Relaxed structures: HfC on CdZnTe2(001)

The contact is strained to fit the semiconductor's face, in one or more orientations, and the learned potential PET-MAD chose the terminations. DFT then relaxed each cell, with the semiconductor's middle held.

A periodic cell with two interfaces (C51Cd20Hf55Te46Zn20), relaxed in r2SCAN:
192
Lattice="4.4678 8.9355 0 -8.9355 4.4678 0 -0.7404 4.3978 42.7932" pbc="T T T"
Cd -2.234 2.234 0.862
Cd -6.702 6.702 0.862
Cd -2.234 6.702 0.862
Cd 2.234 6.702 0.862
Cd -2.234 11.169 0.862
Te 0 2.234 2.585
Te -4.468 6.702 2.585
Te 0 6.702 2.585
Te -4.468 11.169 2.585
Te 0 11.169 2.585
Zn -4.468 4.468 4.05
Zn 0 4.468 4.05
Zn -4.468 8.935 4.05
Zn 0 8.935 4.05
Zn -4.468 13.403 4.05
Te -6.702 4.468 5.514
Te -2.234 4.468 5.514
Te -6.702 8.936 5.514
Te -2.234 8.935 5.514
Te 2.234 8.935 5.514
Cd -6.762 6.7 7.247
Cd 2.047 6.706 7.188
Cd -2.314 11.176 7.192
Cd -2.171 2.248 7.276
Cd -2.075 6.694 7.282
Te -4.465 6.546 8.933
Te -4.568 10.982 8.878
Te -0.068 11.262 8.865
Te 0.027 2.224 9.023
Te 0.061 6.618 9.063
Zn -3.868 8.768 10.055
Zn 0.099 8.98 10.124
Zn -4.486 13.249 10.131
Zn -4.493 4.387 10.525
Te -2.056 4.233 11.605
Te -2.009 8.897 11.8
Te 2.236 9.139 11.78
Te -2.512 13.46 11.892
Hf -0.119 1.986 12.388
Zn -1.703 6.47 12.756
Te -7.446 9.127 13.051
C -9.006 6.225 14.513
C -3.046 3.207 14.838
Hf -0.999 3.961 14.779
C -1.514 6.245 14.758
Hf -6.583 6.814 14.809
Hf 0.714 7.104 14.826
C -4.486 7.661 14.792
C -0.005 9.172 14.819
Hf 2.153 9.911 14.819
Hf -5.1 9.986 14.842
C -3.034 10.689 14.83
C -5.942 12.102 14.821
Hf -3.726 12.86 14.812
C -5.92 4.733 14.859
Hf -3.783 5.449 14.914
Hf -2.266 8.483 14.858
Hf -0.765 11.425 14.883
C -0.755 3.977 17.006
C 0.725 6.934 17.019
C -6.738 6.969 17.015
C -3.743 12.928 17.048
Hf -3.011 3.219 17.129
Hf -5.991 4.708 17.13
C -3.732 5.47 17.082
Hf -8.96 6.216 17.071
Hf -1.504 6.216 17.093
Hf -4.482 7.713 17.106
C -2.255 8.45 17.086
Hf -0.027 9.202 17.129
C -5.245 9.918 17.052
C 2.228 9.929 17.055
Hf -2.983 10.685 17.134
C -0.774 11.412 17.084
Hf -5.972 12.171 17.086
Hf -7.466 9.183 17.189
C -7.465 9.188 19.34
Hf -0.779 3.964 19.384
Hf -3.743 5.466 19.387
C -1.505 6.216 19.383
Hf -6.721 6.938 19.395
Hf 0.722 6.969 19.404
C -4.49 7.7 19.399
Hf -2.249 8.44 19.397
C -0.017 9.175 19.391
Hf -5.218 9.945 19.397
Hf 2.22 9.931 19.377
C -3.011 10.672 19.403
Hf -0.761 11.427 19.41
C -5.975 12.158 19.392
C 1.477 12.169 19.386
Hf -3.748 12.92 19.386
C -1.513 13.663 19.385
C -4.486 15.151 19.359
C -0.757 3.987 21.685
C -3.745 5.477 21.703
Hf -1.499 6.202 21.681
C 0.728 6.946 21.686
C -6.709 6.959 21.691
Hf -4.494 7.68 21.673
C -2.254 8.446 21.749
Hf -7.476 9.192 21.694
Hf -0.007 9.192 21.696
C -5.231 9.931 21.743
C 2.216 9.923 21.699
Hf -2.986 10.698 21.683
C -0.773 11.413 21.707
Hf -5.981 12.176 21.686
Hf 1.463 12.168 21.678
C -3.74 12.903 21.7
Hf -1.509 13.656 21.702
Hf -4.486 15.139 21.664
Hf -0.773 3.952 23.928
Hf -2.251 8.447 23.911
Hf -5.232 9.932 23.913
Hf 2.22 9.951 23.943
Hf -3.74 5.451 23.972
C -1.522 6.234 24.043
Hf -6.735 6.958 23.974
Hf 0.737 6.962 24.029
C -7.44 9.188 24.028
Hf -0.748 11.422 23.987
C 1.472 12.173 23.998
Hf -3.747 12.919 23.976
C -1.512 13.65 24.002
C -4.483 15.151 23.998
C -4.474 7.734 24.111
C -0.028 9.186 24.066
C -3.01 10.644 24.127
C -5.97 12.15 24.062
C -0.777 3.967 26.22
Hf -1.457 6.07 26.226
C 2.24 9.987 26.243
Hf 1.484 12.186 26.221
Hf -1.519 13.662 26.232
Hf -4.485 15.156 26.19
C -3.789 5.453 26.266
C -6.726 6.914 26.28
C 0.696 6.888 26.254
Hf -4.609 7.46 26.312
Hf -7.634 9.144 26.279
Hf 0.148 9.27 26.318
Hf -2.875 10.919 26.34
C -0.741 11.434 26.296
Hf -5.999 12.348 26.299
C -3.752 12.934 26.268
Te -2.171 8.379 27.811
Te -5.299 9.969 27.812
Te 1.678 8.749 29.098
Te -2.334 4.248 29.316
Te -8.408 8.766 29.315
Te -1.718 13.36 29.341
Cd -7.621 11.118 30.81
Cd -3.022 15.385 30.763
Cd 1.635 10.82 30.936
Cd -2.931 11.625 31.077
Cd -2.948 6.097 31.305
Te -5.242 11.049 32.512
Te -5.265 6.677 32.643
Te -0.638 11.037 32.648
Te -5.107 15.459 32.703
Te -0.678 6.634 32.791
Zn -0.672 4.321 34.141
Zn -5.124 8.893 34.099
Zn -5.175 13.227 34.105
Zn -0.702 13.308 34.083
Zn -0.711 8.9 34.193
Te -7.368 8.863 35.562
Te -2.95 8.874 35.588
Te 1.546 8.85 35.582
Te -2.934 13.308 35.552
Te 1.525 13.326 35.552
Cd -2.974 6.632 37.279
Cd -7.442 11.099 37.279
Cd -2.974 11.099 37.279
Cd 1.494 11.099 37.279
Cd -2.974 15.567 37.279
Te -5.208 6.632 39.002
Te -0.74 6.632 39.002
Te -5.208 11.099 39.002
Te -0.74 11.099 39.002
Te -5.208 15.567 39.002
Zn -0.74 4.398 40.467
Zn -5.208 8.866 40.467
Zn -0.74 8.866 40.467
Zn -5.208 13.333 40.467
Zn -0.74 13.333 40.467
Te -7.442 8.866 41.931
Te -2.974 8.866 41.931
Te 1.494 8.866 41.931
Te -2.974 13.333 41.931
Te 1.494 13.333 41.931
